Relaxed structures: P63mc AlN(10-10) on Immm Li2PdO2(011)

2 cells of AlN(10-10) on 2 of Li2PdO2(011), with [1-210] along [100]; the film is strained by −0.5% and −3.6% in the plane and +1.3% along its normal. The learned potential PET-MAD placed the film on the substrate, for up to three pairs of terminations. DFT then relaxed up to 6 Å on each side of the interface, with the rest of the substrate held and the rest of the film rigid, and the same atoms of each slab alone.

The interface (28 Al, 28 Li, 28 N, 28 O and 14 Pd atoms), relaxed in r2SCAN+rVV10:
126
Lattice="2.9884 0 0 0 9.8902 0 0 0 56" pbc="T T F"
Li 1.502 1.165 7.266
Li 0.008 6.11 7.266
O 0.005 2.253 7.694
O 1.499 7.198 7.694
Pd 1.498 3.559 8.182
Pd 0.004 8.504 8.182
O 0.003 4.852 8.683
O 1.498 9.797 8.683
Li 0.004 1.137 9.253
Li 1.498 6.083 9.253
Li 0.004 4.504 10.581
Li 1.499 9.449 10.581
O 0.001 0.811 11.113
O 1.495 5.756 11.113
Pd 1.495 2.097 11.622
Pd 0.001 7.042 11.622
O 0 3.381 12.132
O 1.494 8.326 12.132
Li 1.494 4.64 12.644
Li 0 9.585 12.644
Li 0 3.09 14.028
Li 1.494 8.035 14.028
O 1.494 4.349 14.541
O 0 9.294 14.541
Pd 1.494 0.688 15.064
Pd 0 5.633 15.064
O 0 1.972 15.588
O 1.494 6.918 15.588
Li 1.494 3.231 16.101
Li 0 8.177 16.101
Li 0 1.682 17.484
Li 1.494 6.627 17.484
O 1.494 2.941 17.997
O 0 7.886 17.997
Pd 0 4.225 18.52
Pd 1.494 9.17 18.52
O 0 0.564 19.044
O 1.494 5.509 19.044
Li 1.494 1.823 19.557
Li 0 6.768 19.557
Li 0 0.273 20.94
Li 1.494 5.218 20.94
O 1.494 1.532 21.453
O 0 6.477 21.453
Pd 0 2.817 21.977
Pd 1.494 7.762 21.977
O 1.494 4.101 22.5
O 0 9.046 22.5
Li 1.494 0.415 23.013
Li 0 5.36 23.013
Li 1.494 3.81 24.396
Li 0 8.755 24.396
O 1.494 0.124 24.909
O 0 5.069 24.909
Pd 0.006 1.405 25.447
Pd 1.488 6.35 25.447
O 1.509 2.682 25.983
O 2.974 7.627 25.983
Li 0.026 3.955 26.442
Li 1.467 8.9 26.442
Li 1.462 2.401 27.91
Li 0.031 7.346 27.91
O 0.222 3.84 28.29
O 1.27 8.785 28.29
Pd 2.732 0.132 28.919
Pd 1.748 5.077 28.919
O 1.201 1.334 29.71
O 0.291 6.279 29.71
Li 0.114 2.962 29.986
Li 1.378 7.907 29.986
Al 0.877 0.753 31.541
N 0.744 3.883 31.528
Al 0.613 5.698 31.541
N 0.746 8.828 31.528
N 2.353 1.423 32.41
Al 2.236 3.316 32.442
N 2.126 6.368 32.41
Al 2.242 8.261 32.442
Al 2.277 0.825 34.223
N 2.237 3.892 34.232
Al 2.202 5.77 34.223
N 2.241 8.837 34.233
N 0.776 1.42 35.162
Al 0.745 3.303 35.161
N 0.714 6.365 35.162
Al 0.744 8.248 35.161
N 0.745 3.892 36.939
N 0.745 8.837 36.939
Al 0.745 0.829 36.953
Al 0.745 5.774 36.953
N 2.239 1.42 37.894
Al 2.239 3.302 37.88
N 2.239 6.365 37.894
Al 2.239 8.247 37.88
Al 2.239 0.829 39.675
N 2.239 3.892 39.661
Al 2.239 5.774 39.675
N 2.239 8.837 39.661
N 0.745 1.42 40.616
Al 0.744 3.302 40.602
N 0.745 6.365 40.616
Al 0.744 8.247 40.602
Al 0.745 0.829 42.397
N 0.745 3.892 42.383
Al 0.745 5.774 42.397
N 0.745 8.837 42.383
N 2.239 1.42 43.338
Al 2.239 3.302 43.324
N 2.239 6.365 43.338
Al 2.239 8.247 43.324
Al 2.239 0.839 45.125
N 2.238 3.9 45.105
Al 2.239 5.785 45.125
N 2.238 8.845 45.105
Al 0.744 3.288 46.004
Al 0.744 8.233 46.004
N 0.745 1.419 46.057
N 0.745 6.364 46.057
N 0.744 3.92 47.831
N 0.744 8.865 47.831
Al 0.744 0.854 47.917
Al 0.744 5.799 47.917
Al 2.238 3.173 48.53
Al 2.238 8.118 48.53
N 2.237 1.436 48.75
N 2.237 6.381 48.75

The strained slab of P63mc AlN(10-10) alone (28 Al and 28 N atoms), relaxed in r2SCAN+rVV10:
56
Lattice="2.9884 0 0 0 9.8902 0 0 0 30.24" pbc="T T F"
N 0.745 3.874 6.492
N 0.745 8.819 6.492
Al 0.745 0.665 6.723
Al 0.745 5.61 6.723
Al 2.24 3.294 7.328
Al 2.239 8.239 7.328
N 2.239 1.414 7.428
N 2.24 6.359 7.428
Al 2.24 0.785 9.247
N 2.24 3.86 9.192
Al 2.24 5.731 9.247
N 2.24 8.805 9.192
Al 0.746 3.28 10.125
Al 0.746 8.225 10.125
N 0.746 1.393 10.155
N 0.746 6.338 10.155
Al 0.747 0.797 11.937
N 0.746 3.86 11.923
Al 0.747 5.742 11.937
N 0.746 8.805 11.923
N 2.241 1.387 12.877
Al 2.24 3.27 12.863
N 2.241 6.332 12.877
Al 2.24 8.215 12.863
N 2.24 3.86 14.645
N 2.24 8.805 14.645
Al 2.241 0.797 14.658
Al 2.241 5.742 14.658
N 0.747 1.387 15.599
Al 0.746 3.27 15.585
N 0.747 6.332 15.599
Al 0.746 8.215 15.585
Al 0.747 0.797 17.38
N 0.746 3.86 17.366
Al 0.747 5.742 17.38
N 0.746 8.805 17.366
N 2.241 1.387 18.321
Al 2.24 3.27 18.307
N 2.241 6.332 18.321
Al 2.24 8.215 18.307
Al 2.24 0.807 20.108
N 2.239 3.867 20.088
Al 2.24 5.752 20.108
N 2.239 8.812 20.088
N 0.746 1.387 21.04
Al 0.746 3.256 20.987
N 0.746 6.332 21.04
Al 0.746 8.201 20.987
N 0.745 3.887 22.814
N 0.745 8.832 22.814
Al 0.745 0.822 22.9
Al 0.745 5.767 22.9
Al 2.239 3.141 23.513
Al 2.239 8.086 23.513
N 2.238 1.404 23.734
N 2.238 6.349 23.734
